Relaxed surfaces of Ta2FeMo (Fm-3m)

Miller indices refer to the conventional cell with roughly a = 6.3 Å. A slab's termination, or an adsorbate's site, needn't be the most stable one. Unless it was free, the lattice is the bulk crystal's, which may come from another functional.

A (110) slab (6 Fe, 6 Mo and 12 Ta atoms), relaxed in r2SCAN:
24
Lattice="4.4379 0 0 0 6.2722 0 0 0 25.9948" pbc="T T F"
Mo 0 3.136 7.442
Fe 0 0 7.488
Ta 2.219 1.572 7.499
Ta 2.219 4.7 7.499
Fe 2.219 3.136 9.632
Mo 2.219 0 9.654
Ta 0 1.586 9.661
Ta 0 4.687 9.661
Fe 0 0 11.878
Ta 2.219 1.565 11.897
Mo 0 3.136 11.876
Ta 2.219 4.707 11.897
Mo 2.219 0 14.119
Ta 0 1.571 14.098
Fe 2.219 3.136 14.117
Ta 0 4.701 14.098
Ta 2.219 1.55 16.334
Mo 0 3.136 16.342
Ta 2.219 4.722 16.334
Fe 0 0 16.362
Ta 0 1.564 18.496
Fe 2.219 3.136 18.506
Ta 0 4.708 18.496
Mo 2.219 0 18.553

A (111) slab (6 Fe, 6 Mo and 12 Ta atoms), relaxed in r2SCAN:
24
Lattice="4.4379 0 0 0 7.6835 0 0 0 25.7684" pbc="T T F"
Fe 0 0.011 7.707
Ta 2.219 1.334 8.437
Ta 0 5.077 8.464
Mo 2.219 6.409 9.205
Mo 0 2.563 9.253
Ta 2.219 3.856 10.112
Ta 0 7.678 10.179
Fe 2.219 1.272 11.012
Fe 0 5.134 10.999
Ta 0 2.558 11.971
Ta 2.219 6.394 11.976
Mo 2.219 3.838 12.862
Mo 0 7.681 12.907
Ta 2.219 1.277 13.798
Ta 0 5.124 13.793
Fe 0 2.564 14.757
Fe 2.219 6.385 14.77
Ta 2.219 3.841 15.59
Ta 0 7.663 15.657
Mo 2.219 1.273 16.516
Mo 0 5.109 16.564
Ta 0 2.501 17.332
Ta 2.219 6.441 17.306
Fe 2.219 3.825 18.062

A (331) slab (16 Fe, 16 Mo and 32 Ta atoms), relaxed in r2SCAN:
64
Lattice="4.4379 0 0 0 19.3328 0 0 0 26.4184" pbc="T T F"
Fe 0 0.184 7.633
Ta 2.219 1.682 7.924
Ta 0 11.305 8.006
Mo 0 3.139 8.198
Mo 2.219 12.766 8.218
Ta 2.219 4.636 8.593
Ta 0 14.27 8.57
Fe 2.219 15.756 8.924
Fe 0 6.118 8.956
Ta 0 17.252 9.221
Ta 2.219 7.618 9.253
Mo 2.219 18.796 9.502
Mo 0 9.134 9.588
Ta 2.219 10.644 9.922
Ta 0 1.008 9.969
Fe 2.219 2.561 10.298
Fe 0 12.209 10.296
Ta 0 4.054 10.713
Ta 2.219 13.695 10.692
Mo 0 15.257 11.026
Mo 2.219 5.604 11.053
Ta 0 7.148 11.415
Ta 2.219 16.812 11.384
Fe 2.219 8.628 11.741
Fe 0 18.301 11.713
Ta 2.219 0.506 12.126
Ta 0 10.17 12.116
Mo 0 2.03 12.505
Mo 2.219 11.685 12.478
Ta 2.219 3.56 12.875
Ta 0 13.224 12.858
Fe 0 5.09 13.218
Fe 2.219 14.749 13.202
Ta 0 16.279 13.545
Ta 2.219 6.615 13.562
Mo 0 8.154 13.942
Mo 2.219 17.809 13.915
Ta 0 0 14.293
Ta 2.219 9.669 14.304
Fe 2.219 1.538 14.707
Fe 0 11.21 14.679
Ta 0 3.026 15.036
Ta 2.219 12.691 15.005
Mo 2.219 4.582 15.394
Mo 0 14.234 15.367
Ta 0 6.144 15.728
Ta 2.219 15.785 15.707
Fe 2.219 7.63 16.123
Fe 0 17.278 16.122
Ta 0 9.195 16.498
Ta 2.219 18.831 16.451
Mo 2.219 10.705 16.832
Mo 0 1.042 16.918
Ta 2.219 2.586 17.199
Ta 0 12.221 17.166
Fe 0 4.083 17.496
Fe 2.219 13.72 17.464
Ta 2.219 5.569 17.849
Ta 0 15.203 17.827
Mo 0 7.073 18.202
Mo 2.219 16.699 18.222
Ta 2.219 8.534 18.414
Ta 0 18.157 18.495
Fe 2.219 0.321 18.787

A (211) slab (8 Fe, 8 Mo and 16 Ta atoms), relaxed in r2SCAN:
32
Lattice="4.4379 0 0 0 10.8684 0 0 0 23.864" pbc="T T F"
Mo 2.219 5.327 7.492
Ta 2.219 2.658 7.591
Ta 2.219 8.018 7.604
Fe 2.219 10.866 7.621
Ta 0 0.944 8.699
Fe 0 3.602 8.704
Ta 0 6.309 8.712
Mo 0 9.024 8.668
Mo 2.219 1.839 10.008
Ta 2.219 4.572 9.99
Fe 2.219 7.272 9.97
Ta 2.219 9.955 9.976
Fe 0 0.004 11.258
Ta 0 2.731 11.297
Mo 0 5.446 11.295
Ta 0 8.146 11.266
Ta 2.219 0.882 12.569
Fe 2.219 3.609 12.608
Ta 2.219 6.336 12.599
Mo 2.219 9.035 12.57
Mo 0 1.774 13.857
Ta 0 4.527 13.889
Fe 0 7.209 13.895
Ta 0 9.909 13.876
Fe 2.219 0.011 15.161
Ta 2.219 2.669 15.166
Mo 2.219 5.457 15.197
Ta 2.219 8.172 15.154
Fe 0 3.615 16.245
Ta 0 0.955 16.274
Ta 0 6.464 16.261
Mo 0 9.154 16.373
